Relaxed structures from a DFT study of an N dangling bond (backed by three Ga) near the interface of SiO2 on the polar faces of GaN

They can include metastable forms and reference structures, such as a clean host or a free molecule. Learned potentials proposed many of the starting structures, and made any amorphous part.

A reaction's end (Ga79H7N75O73Si33, charge +1), relaxed in r2SCAN:
267
Lattice="11.4786 0 0 -0.4415 11.4701 0 0.483 -0.349 25.1699" pbc="T T T"
N 2.301 8.851 0.44
N 8.456 7.204 0.514
N 4.586 11.116 0.612
N 9.381 4.188 0.708
N 3.227 5.735 0.713
N 0.119 6.483 0.714
N 5.409 8.016 0.692
N 6.244 4.884 0.759
N 10.706 9.562 0.832
N 1.879 0.456 0.855
N 10.312 1.189 0.913
N 1.006 3.47 0.851
N 7.723 10.351 0.86
N 4.099 2.722 0.977
N 7.191 1.927 1.117
Ga 4.068 9.348 1.221
Ga 8.011 5.437 1.269
Ga 1.881 7.064 1.262
Ga 10.251 7.733 1.252
Ga 7.196 8.545 1.329
Ga 1.025 10.084 1.323
Ga 6.755 0.111 1.359
Ga 3.709 0.883 1.351
Ga 8.982 2.438 1.419
Ga 2.757 4.002 1.435
Ga 11.125 4.745 1.362
Ga 4.993 6.211 1.376
Ga 0.565 1.706 1.501
Ga 5.862 3.195 1.539
Ga 9.456 10.888 1.498
N 1.894 7.047 3.25
N 10.246 7.775 3.246
N 4.084 9.319 3.224
N 3.668 0.892 3.337
N 11.141 4.726 3.323
N 8.052 5.498 3.263
N 4.979 6.262 3.319
N 7.184 8.535 3.284
N 1.016 10.069 3.286
N 6.743 0.116 3.361
N 0.578 1.679 3.424
N 8.952 2.439 3.408
N 2.755 3.982 3.371
N 9.415 10.844 3.423
N 5.852 3.204 3.473
Ga 0.117 6.526 3.905
Ga 8.504 7.264 3.94
Ga 5.406 8.055 3.927
Ga 2.342 8.815 3.933
Ga 10.74 9.535 3.95
Ga 1.904 0.373 3.969
Ga 10.292 1.161 4.029
Ga 7.181 1.899 4.005
Ga 4.061 2.68 4.008
Ga 0.991 3.477 3.999
Ga 9.372 4.253 3.963
Ga 6.308 5.013 3.989
Ga 3.209 5.773 3.951
Ga 7.636 10.308 3.972
Ga 4.529 11.078 3.962
N 1.888 0.379 5.924
N 7.168 1.914 5.948
N 0.992 3.461 5.934
N 9.366 4.241 5.918
N 6.297 5.002 5.938
N 3.222 5.762 5.901
N 0.121 6.521 5.881
N 8.499 7.275 5.904
N 5.418 8.049 5.9
N 2.344 8.827 5.898
N 10.741 9.555 5.904
N 7.628 10.321 5.929
N 4.539 11.089 5.928
N 10.279 1.162 5.974
N 4.069 2.692 5.961
Ga 8.932 2.449 6.544
Ga 11.145 4.731 6.533
Ga 1.901 7.038 6.508
Ga 10.264 7.789 6.54
Ga 6.748 0.125 6.574
Ga 3.644 0.888 6.562
Ga 0.591 1.671 6.572
Ga 5.852 3.214 6.561
Ga 2.744 3.995 6.561
Ga 8.048 5.508 6.597
Ga 4.975 6.273 6.578
Ga 7.18 8.543 6.575
Ga 4.105 9.308 6.578
Ga 1.009 10.079 6.581
Ga 9.408 10.815 6.551
N 1.924 7.04 8.439
N 6.759 0.132 8.53
N 3.638 0.895 8.514
N 0.6 1.663 8.528
N 8.915 2.447 8.47
N 5.839 3.221 8.508
N 2.713 4.003 8.508
N 11.135 4.709 8.48
N 4.982 6.266 8.545
N 10.257 7.793 8.495
N 7.191 8.551 8.539
N 9.428 10.805 8.499
N 8.028 5.502 8.56
N 4.122 9.309 8.551
N 1.011 10.087 8.559
Ga 10.262 1.166 9.024
Ga 0.153 6.517 9
Ga 7.159 1.94 9.141
Ga 4.047 2.719 9.07
Ga 9.366 4.214 9.137
Ga 2.332 8.793 9.148
Ga 4.541 11.124 9.137
Ga 1.902 0.391 9.24
Ga 0.969 3.451 9.194
Ga 6.259 4.976 9.246
Ga 3.208 5.768 9.179
Ga 8.506 7.279 9.205
Ga 5.455 8.024 9.215
Ga 10.742 9.538 9.216
Ga 7.669 10.334 9.176
N 10.227 1.178 10.899
N 0.221 6.518 10.867
N 3.982 2.754 10.955
N 7.121 1.95 11.087
N 9.353 4.2 11.073
N 3.221 5.759 11.114
N 2.369 8.796 11.099
N 7.736 10.36 11.122
N 4.531 11.145 11.119
N 0.895 3.424 11.222
N 8.504 7.264 11.179
N 5.481 8.046 11.233
N 1.925 0.403 11.292
N 6.213 4.948 11.255
N 10.786 9.482 11.256
Ga 4.126 9.337 11.501
Ga 11.1 4.839 11.613
Ga 6.797 0.154 11.714
Ga 0.424 1.561 11.727
Ga 8.917 2.41 11.676
Ga 5.718 3.112 11.739
Ga 10.342 7.591 11.681
Ga 9.531 10.902 11.69
Ga 3.746 1.041 11.758
Ga 2.715 3.989 11.79
Ga 8.013 5.444 11.774
Ga 1.889 7.001 11.773
Ga 7.267 8.611 11.899
Ga 1.09 10.033 11.93
Ga 4.92 6.262 11.965
O 10.633 6.051 13.053
O 10.969 0.334 13.187
O 4.882 2.035 13.208
H 2.73 3.928 13.321
H 1.667 6.927 13.29
O 8.933 1.981 13.436
O 6.647 -0.173 13.452
O 8.186 5.303 13.561
O 7.405 8.928 13.69
O 1.47 9.774 13.672
O 4.822 6.359 13.785
Si 9.609 5.577 14.244
Si 9.827 0.925 14.262
Si 7.079 10.348 14.415
O 8.512 11.107 14.741
Si 4.969 2.422 14.815
O 6.067 3.637 14.857
O 10.158 4.237 14.932
O 3.175 8.072 14.862
Si 2.399 9.493 14.946
O 3.56 10.639 14.962
Si 3.943 6.668 15.109
O 3.519 2.915 15.33
O 2.821 5.483 15.292
O 9.64 6.822 15.275
O 10.586 1.677 15.472
O 5.443 1.198 15.744
O 0.993 3.496 15.666
O 6.112 10.237 15.724
Si 10.905 3.206 15.925
Si 2.498 4.025 15.926
O 7.376 5.851 16.019
Si 4.746 11.079 15.987
Si 6.786 4.321 16.147
O 1.563 9.541 16.313
Si 8.531 6.947 16.434
O 4.784 6.788 16.526
O 8.206 8.526 16.645
O 7.919 3.306 16.68
O 10.525 9.865 16.853
O 5.628 4.447 17.282
O 10.364 3.374 17.458
O 2.623 4.136 17.509
Si 0.514 9.581 17.516
Si 9.043 9.647 17.483
O 4.233 10.808 17.495
O 8.132 10.97 17.667
Si 5.279 5.938 17.845
O 9.128 6.47 17.86
Si 8.832 3.21 18.026
O 0.537 8.158 18.311
O 0.934 10.784 18.538
O 6.612 6.434 18.672
O 8.597 1.818 18.788
Si 2.761 4.873 18.923
O 4.075 5.828 18.91
Si 4.896 -0.18 19.027
Si 8.03 0.319 18.974
O 9.39 9.191 19.007
O 6.44 0.272 19.129
O 8.358 4.361 19.076
Si 8.144 5.972 19.053
O 1.474 5.802 19.23
O 4.013 1.155 19.303
Si 1.002 7.302 19.61
O 2.936 3.657 19.952
O 4.054 10.044 20.014
Si 1.212 -0.136 20.062
O 1.646 1.411 20.268
Si 3.131 2.099 20.291
O 2.272 8.059 20.264
O 8.171 11.091 20.326
Si 9.444 10.102 20.355
O 8.606 6.616 20.452
O 10.717 11.085 20.493
O 11.238 7.141 20.661
Si 2.889 9.389 20.948
H 7.524 2.804 21.075
O 1.716 10.496 21.067
Si 9.771 7.365 21.295
O 9.469 8.95 21.478
H 7.596 2.284 21.602
O 3.932 2.189 21.695
O 5.396 0.062 22.325
O 3.26 8.958 22.482
Si 4.811 1.466 22.817
O 9.663 6.752 22.822
O 5.738 8.971 23.422
O 4.957 4.5 23.481
O 11.067 4.582 23.545
O 1.145 7.624 23.496
O 9.778 2.225 23.622
O 2.342 5.018 23.563
O 1.118 1.184 23.741
O 5.976 2.242 23.656
O 8.368 4.422 23.653
O 6.975 6.566 23.657
O 4.275 6.915 23.801
O 8.322 8.636 23.84
Si 2.294 8.694 23.776
O 9.918 10.644 23.836
Ga 5.61 10.715 23.784
O 7.795 -0.228 23.858
Ga 0.776 5.883 23.917
Si 8.531 7.048 23.938
O 1.602 10.174 23.887
O 3.697 0.971 23.953
Si 9.795 3.764 24.049
Ga 6.618 3.988 23.979
Ga 10.851 0.888 24.094
Si 3.79 5.379 24.082
Si 5.738 7.562 24.086
Si 2.295 0.251 24.261
Si 8.451 10.167 24.257
H 1.499 3.066 24.997
H 11.138 9.337 24.985
H 4.701 2.394 25.133

A reaction's end (Ga79H7N75O73Si33, charge +1), relaxed in r2SCAN:
267
Lattice="11.4786 0 0 -0.4415 11.4701 0 0.483 -0.349 25.1699" pbc="T T T"
N 2.339 8.905 0.414
N 8.506 7.263 0.512
N 5.481 8.175 0.532
N 3.3 5.834 0.644
N 9.432 4.235 0.661
N 6.301 4.945 0.686
N 0.164 6.526 0.693
N 1.974 0.518 0.831
N 7.247 1.986 0.845
N 1.078 3.538 0.822
N 10.755 9.618 0.831
N 7.78 10.485 0.793
N 4.614 11.186 0.811
N 10.405 1.256 0.88
N 4.15 2.77 0.899
Ga 8.066 5.48 1.248
Ga 1.924 7.114 1.238
Ga 4.1 9.364 1.225
Ga 11.172 4.788 1.346
Ga 5.077 6.314 1.276
Ga 10.31 7.786 1.253
Ga 7.249 8.653 1.28
Ga 1.076 10.147 1.321
Ga 6.833 0.201 1.414
Ga 9.04 2.486 1.401
Ga 2.837 4.089 1.378
Ga 3.729 0.985 1.454
Ga 0.648 1.772 1.488
Ga 5.922 3.256 1.483
Ga 9.527 10.967 1.49
N 8.112 5.549 3.23
N 5.05 6.335 3.236
N 1.946 7.104 3.217
N 10.302 7.831 3.234
N 7.242 8.611 3.234
N 4.138 9.367 3.207
N 6.806 0.184 3.347
N 2.829 4.046 3.321
N 11.196 4.775 3.301
N 1.072 10.132 3.278
N 3.72 0.961 3.379
N 0.641 1.738 3.405
N 9.001 2.49 3.355
N 5.918 3.251 3.396
N 9.469 10.908 3.405
Ga 6.363 5.063 3.945
Ga 3.28 5.841 3.907
Ga 0.17 6.574 3.891
Ga 8.552 7.319 3.913
Ga 5.473 8.109 3.906
Ga 2.394 8.866 3.924
Ga 10.789 9.595 3.944
Ga 1.948 0.433 3.989
Ga 10.341 1.234 4.018
Ga 7.244 1.97 4.004
Ga 4.139 2.761 4.003
Ga 1.061 3.537 3.979
Ga 9.423 4.291 3.951
Ga 7.692 10.375 3.973
Ga 4.596 11.131 3.964
N 1.937 0.431 5.93
N 7.227 1.968 5.936
N 4.135 2.751 5.941
N 1.05 3.514 5.915
N 9.416 4.287 5.902
N 6.352 5.053 5.897
N 3.284 5.822 5.857
N 0.175 6.572 5.859
N 8.549 7.324 5.879
N 5.479 8.1 5.873
N 2.398 8.875 5.88
N 10.791 9.607 5.895
N 7.687 10.37 5.921
N 4.596 11.135 5.917
N 10.336 1.215 5.962
Ga 3.704 0.945 6.542
Ga 2.808 4.055 6.532
Ga 11.191 4.785 6.516
Ga 1.953 7.083 6.495
Ga 10.314 7.834 6.527
Ga 6.808 0.178 6.566
Ga 0.638 1.725 6.572
Ga 8.991 2.496 6.55
Ga 5.915 3.271 6.554
Ga 8.1 5.555 6.583
Ga 5.037 6.322 6.556
Ga 7.238 8.592 6.569
Ga 4.162 9.353 6.566
Ga 1.062 10.121 6.571
Ga 9.463 10.872 6.553
N 1.967 7.082 8.426
N 6.813 0.175 8.517
N 3.696 0.944 8.489
N 0.651 1.713 8.541
N 8.974 2.478 8.483
N 5.902 3.266 8.5
N 2.782 4.061 8.467
N 11.176 4.765 8.459
N 5.041 6.313 8.519
N 10.301 7.834 8.48
N 7.242 8.59 8.534
N 4.173 9.347 8.535
N 1.062 10.123 8.542
N 9.475 10.857 8.504
N 8.081 5.539 8.554
Ga 0.197 6.565 9.01
Ga 10.312 1.202 9.062
Ga 7.21 1.977 9.148
Ga 4.102 2.77 9.051
Ga 1.037 3.537 9.133
Ga 9.418 4.247 9.144
Ga 2.382 8.829 9.144
Ga 4.593 11.166 9.114
Ga 1.97 0.42 9.196
Ga 6.308 5.024 9.243
Ga 3.268 5.819 9.165
Ga 8.554 7.316 9.202
Ga 5.504 8.062 9.212
Ga 10.786 9.58 9.2
Ga 7.712 10.373 9.181
N 4.032 2.795 10.933
N 0.249 6.557 10.885
N 10.315 1.199 10.973
N 7.168 1.97 11.1
N 0.977 3.526 11.141
N 9.399 4.206 11.086
N 3.274 5.814 11.082
N 2.412 8.835 11.094
N 7.763 10.389 11.124
N 4.569 11.186 11.077
N 8.545 7.291 11.192
N 5.516 8.078 11.238
N 10.821 9.511 11.202
N 1.981 0.432 11.29
N 6.249 4.99 11.261
Ga 0.568 1.697 11.495
Ga 4.169 9.384 11.488
Ga 11.139 4.876 11.622
Ga 6.825 0.172 11.732
Ga 3.801 1.08 11.737
Ga 8.964 2.418 11.731
Ga 5.762 3.145 11.718
Ga 10.381 7.645 11.656
Ga 9.551 10.892 11.739
Ga 2.785 4.056 11.774
Ga 8.058 5.465 11.778
Ga 1.936 7.033 11.79
Ga 7.296 8.643 11.91
Ga 1.099 10.048 11.911
Ga 4.939 6.302 11.984
O 10.681 5.965 13.122
O 4.873 2.016 13.189
H 2.77 3.974 13.297
H 1.743 6.899 13.294
O 10.683 -0.048 13.367
O 6.066 11.17 13.425
O 8.852 1.866 13.455
O 8.196 5.269 13.562
O 1.36 9.615 13.643
O 7.404 8.917 13.717
O 4.722 6.382 13.812
Si 9.667 0.779 14.339
Si 9.613 5.506 14.276
Si 6.928 10.285 14.461
Si 4.901 2.356 14.803
O 6.018 3.547 14.909
O 3.384 10.6 14.931
O 10.059 4.161 15.04
O 3.06 8.014 15.047
Si 2.256 9.417 14.951
O 8.211 11.152 15
Si 3.862 6.61 15.167
O 3.44 2.837 15.302
O 9.593 6.746 15.327
O 2.764 5.402 15.365
O 10.515 1.573 15.477
O 5.346 1.109 15.719
O 0.911 3.415 15.742
O 5.89 10.094 15.716
Si 10.82 3.084 15.973
Si 2.433 3.929 15.955
Si 4.571 11.007 15.96
O 7.355 5.682 16.078
Si 6.731 4.173 16.224
O 1.371 9.565 16.287
Si 8.47 6.818 16.473
O 4.743 6.672 16.577
O 8.057 8.386 16.686
O 7.812 3.11 16.79
O 10.334 9.797 16.89
O 5.57 4.321 17.351
O 10.273 3.176 17.526
O 2.613 3.97 17.545
Si 8.863 9.533 17.503
Si 0.352 9.57 17.503
O 4.019 10.795 17.472
O 7.943 10.842 17.78
Si 5.212 5.814 17.894
O 9.066 6.372 17.915
Si 8.752 3.048 18.117
O 0.442 8.164 18.326
O 0.72 10.804 18.514
O 6.549 6.305 18.734
Si 2.666 4.77 18.93
Si 4.662 -0.18 18.994
Si 7.812 0.211 19.033
O 8.484 1.672 18.958
O 4.005 5.693 18.962
O 9.193 9.08 19.038
O 6.232 0.21 19.108
O 8.311 4.239 19.138
O 1.383 5.747 19.106
Si 8.085 5.85 19.1
O 3.821 1.168 19.296
Si 0.931 7.231 19.558
O 2.712 3.602 20.037
O 3.808 10.06 19.995
Si 0.977 -0.197 20.058
O 2.218 7.926 20.253
O 1.496 1.301 20.382
Si 2.961 2.047 20.366
Si 9.268 9.985 20.368
O 10.424 11.107 20.409
O 8.555 6.505 20.502
O 7.809 10.826 20.475
O 11.184 7.058 20.625
Si 2.686 9.32 20.918
O 1.377 10.277 21.014
Si 9.742 7.266 21.297
O 9.409 8.859 21.489
O 5.627 0.256 21.789
O 3.805 2.098 21.751
Ga 6.432 10.569 22.24
O 3.186 9.017 22.44
Si 4.926 1.396 22.686
O 9.714 6.735 22.847
O 5.888 9.001 22.971
O 5.011 4.579 23.427
O 6.037 2.246 23.503
O 11.135 4.595 23.502
O 2.416 5.148 23.495
O 1.123 7.672 23.493
O 7.924 -0.278 23.552
O 9.907 2.228 23.589
O 8.413 4.362 23.566
O 7.064 6.635 23.595
O 1.328 1.257 23.717
O 4.371 7.038 23.705
O 3.969 0.622 23.821
Si 2.272 8.736 23.774
O 10.048 10.706 23.813
Ga 6.65 4.014 23.904
Ga 0.814 5.915 23.901
Si 5.842 7.704 23.893
O 8.417 8.692 23.855
O 1.561 10.2 23.908
Si 9.858 3.776 24.005
Si 3.869 5.499 24.011
Si 8.602 7.099 23.955
Ga 11.043 0.945 24.085
Si 2.448 0.245 24.235
Si 8.576 10.237 24.22
H 7.687 1.597 24.99
H 1.559 3.121 24.969
H 11.2 9.393 24.984
H 5.083 10.951 24.967
H 4.738 2.386 25.052

A reaction's end (Ga79H7N75O73Si33, charge +1), relaxed in r2SCAN:
267
Lattice="11.4786 0 0 -0.4415 11.4701 0 0.483 -0.349 25.1699" pbc="T T T"
N 2.306 8.844 0.423
N 8.475 7.235 0.528
N 4.579 11.113 0.61
N 9.385 4.2 0.709
N 0.123 6.482 0.722
N 5.406 8.022 0.698
N 1.897 0.477 0.839
N 6.285 4.96 0.799
N 3.23 5.735 0.756
N 10.71 9.582 0.82
N 7.7 10.383 0.827
N 10.314 1.196 0.901
N 7.198 1.949 0.897
N 4.126 2.738 0.948
N 1.018 3.473 0.862
Ga 4.057 9.352 1.249
Ga 8.061 5.47 1.337
Ga 1.878 7.067 1.286
Ga 10.277 7.754 1.275
Ga 7.197 8.575 1.348
Ga 1.033 10.1 1.322
Ga 6.745 0.136 1.402
Ga 3.718 0.902 1.371
Ga 11.134 4.746 1.387
Ga 4.986 6.238 1.442
Ga 0.562 1.709 1.512
Ga 8.986 2.445 1.457
Ga 5.888 3.226 1.509
Ga 2.765 3.994 1.476
Ga 9.444 10.899 1.495
N 4.089 9.325 3.231
N 6.747 0.134 3.348
N 3.68 0.903 3.334
N 11.15 4.729 3.334
N 8.071 5.511 3.291
N 1.898 7.054 3.26
N 10.256 7.786 3.252
N 7.188 8.55 3.288
N 1.024 10.08 3.277
N 0.582 1.682 3.425
N 8.954 2.448 3.397
N 5.871 3.21 3.422
N 2.769 3.982 3.392
N 4.985 6.271 3.354
N 9.413 10.853 3.413
Ga 0.12 6.53 3.929
Ga 1.912 0.385 3.982
Ga 10.288 1.174 4.042
Ga 7.188 1.916 4.021
Ga 4.093 2.689 4.022
Ga 0.999 3.476 4.021
Ga 9.384 4.245 3.995
Ga 6.32 5.006 4.01
Ga 3.209 5.778 3.981
Ga 8.513 7.281 3.966
Ga 5.415 8.066 3.958
Ga 2.343 8.823 3.951
Ga 10.743 9.553 3.96
Ga 7.634 10.33 3.99
Ga 4.541 11.09 3.979
N 1.895 0.383 5.928
N 0.996 3.462 5.944
N 9.372 4.246 5.934
N 6.305 5.004 5.945
N 3.226 5.765 5.916
N 0.126 6.523 5.891
N 8.505 7.283 5.917
N 5.425 8.055 5.914
N 2.348 8.83 5.904
N 10.748 9.561 5.907
N 7.633 10.327 5.936
N 4.544 11.092 5.932
N 10.285 1.164 5.979
N 7.172 1.92 5.95
N 4.081 2.695 5.963
Ga 1.904 7.041 6.529
Ga 6.753 0.133 6.586
Ga 3.65 0.894 6.576
Ga 0.594 1.671 6.588
Ga 8.938 2.451 6.559
Ga 5.859 3.218 6.581
Ga 2.75 3.993 6.579
Ga 11.149 4.732 6.558
Ga 8.055 5.512 6.616
Ga 4.983 6.274 6.596
Ga 10.272 7.795 6.558
Ga 7.188 8.552 6.595
Ga 4.109 9.314 6.595
Ga 1.014 10.083 6.596
Ga 9.414 10.82 6.565
N 6.762 0.133 8.537
N 3.641 0.896 8.521
N 0.606 1.662 8.539
N 8.919 2.447 8.481
N 5.843 3.223 8.52
N 2.717 4.004 8.514
N 11.14 4.71 8.495
N 1.927 7.041 8.451
N 10.263 7.793 8.504
N 9.433 10.806 8.508
N 8.032 5.503 8.572
N 4.988 6.268 8.552
N 7.196 8.552 8.552
N 4.125 9.31 8.56
N 1.015 10.087 8.567
Ga 10.267 1.167 9.038
Ga 0.158 6.516 9.025
Ga 4.048 2.722 9.085
Ga 4.543 11.126 9.146
Ga 7.163 1.941 9.153
Ga 0.975 3.453 9.211
Ga 9.371 4.213 9.153
Ga 3.213 5.766 9.199
Ga 8.512 7.278 9.218
Ga 5.458 8.022 9.227
Ga 2.334 8.79 9.165
Ga 10.745 9.537 9.228
Ga 7.673 10.336 9.186
Ga 1.906 0.391 9.251
Ga 6.262 4.979 9.261
N 10.23 1.176 10.912
N 0.221 6.514 10.888
N 3.983 2.751 10.964
N 7.121 1.947 11.098
N 9.353 4.196 11.09
N 3.223 5.757 11.118
N 2.373 8.79 11.11
N 7.738 10.358 11.129
N 4.531 11.143 11.122
N 0.897 3.422 11.23
N 8.508 7.258 11.189
N 5.482 8.043 11.243
N 1.926 0.397 11.304
N 6.212 4.947 11.268
N 10.785 9.478 11.259
Ga 4.127 9.335 11.506
Ga 11.102 4.835 11.629
Ga 6.797 0.15 11.716
Ga 0.43 1.564 11.728
Ga 8.918 2.406 11.689
Ga 5.715 3.11 11.743
Ga 10.346 7.586 11.694
Ga 9.534 10.898 11.698
Ga 3.746 1.039 11.764
Ga 2.716 3.991 11.812
Ga 8.012 5.44 11.787
Ga 1.892 6.99 11.808
Ga 7.27 8.606 11.897
Ga 1.088 10.023 11.931
Ga 4.91 6.259 11.977
O 10.62 6.033 13.079
O 10.954 0.313 13.205
O 4.872 2.016 13.216
H 2.736 3.926 13.335
H 1.677 6.912 13.315
O 8.921 1.965 13.448
O 6.197 11.278 13.452
O 8.166 5.3 13.578
O 7.42 8.913 13.688
O 1.433 9.73 13.675
O 4.798 6.366 13.801
Si 9.812 0.907 14.272
Si 9.59 5.563 14.262
Si 7.074 10.328 14.408
Si 4.943 2.393 14.821
O 8.491 11.097 14.766
O 6.037 3.61 14.884
O 3.145 8.053 14.931
Si 2.364 9.469 14.947
O 3.53 10.615 14.935
O 10.114 4.223 14.972
Si 3.922 6.649 15.13
O 3.49 2.875 15.342
O 2.812 5.457 15.317
O 9.613 6.801 15.307
O 10.565 1.655 15.49
O 5.419 1.163 15.747
O 0.96 3.482 15.677
O 6.091 10.196 15.704
Si 10.874 3.184 15.944
Si 2.475 3.995 15.921
Si 4.727 11.038 15.952
O 7.353 5.808 16.054
Si 6.756 4.282 16.177
O 1.511 9.557 16.306
Si 8.498 6.914 16.458
O 4.771 6.755 16.551
O 7.882 3.259 16.713
O 8.146 8.489 16.667
O 10.457 9.843 16.848
O 5.602 4.408 17.317
O 10.332 3.331 17.485
O 2.599 4.089 17.509
Si 0.45 9.547 17.492
Si 8.979 9.623 17.485
O 4.221 10.736 17.46
O 8.059 10.943 17.681
Si 5.248 5.902 17.866
O 9.091 6.453 17.895
Si 8.8 3.174 18.053
O 0.473 8.109 18.263
O 0.86 10.722 18.548
O 6.573 6.394 18.714
O 8.546 1.79 18.835
Si 2.714 4.845 18.909
O 4.034 5.791 18.927
Si 4.833 -0.216 18.976
Si 7.962 0.294 18.984
O 9.336 9.175 19.012
O 6.366 0.27 19.15
O 8.333 4.329 19.104
Si 8.108 5.937 19.078
O 3.913 1.113 19.185
O 1.423 5.772 19.21
Si 0.949 7.274 19.569
O 2.862 3.624 19.944
O 3.987 10.028 19.986
Si 1.142 -0.186 20.06
O 1.565 1.37 20.22
Si 3.044 2.05 20.186
O 2.215 8.043 20.216
O 8.095 11.058 20.34
Si 9.377 10.078 20.36
O 8.568 6.571 20.491
O 10.652 11.058 20.514
O 11.198 7.131 20.641
Si 2.836 9.355 20.924
O 1.666 10.468 21.072
Si 9.741 7.348 21.292
O 9.41 8.924 21.482
O 3.883 2.074 21.575
O 5.258 -0.131 22.329
O 3.222 8.873 22.448
Si 4.734 1.329 22.673
O 9.677 6.766 22.842
H 6.897 1.598 22.965
O 6.121 2.133 23.209
O 5.707 8.889 23.379
O 11.098 4.557 23.541
O 1.113 7.626 23.517
O 9.754 2.212 23.642
O 8.42 4.412 23.583
O 2.35 4.978 23.593
O 1.119 1.182 23.719
O 4.929 4.257 23.678
O 6.996 6.495 23.703
O 7.706 -0.259 23.766
O 4.355 6.766 23.762
O 8.247 8.633 23.833
Si 2.272 8.692 23.766
Ga 5.527 10.604 23.82
O 9.856 10.662 23.792
O 3.703 1.064 23.929
Ga 0.788 5.872 23.937
O 1.661 10.205 23.861
Ga 6.688 4.444 24.032
Si 8.574 7.073 23.97
Ga 10.858 0.882 24.104
Si 9.823 3.756 24.061
Si 3.793 5.289 24.147
Si 5.732 7.523 24.116
Si 8.398 10.182 24.226
Si 2.312 0.283 24.257
H 7.704 1.571 25.046
H 1.514 3.083 25.008
H 11.137 9.338 24.972
H 4.617 2.444 25.103
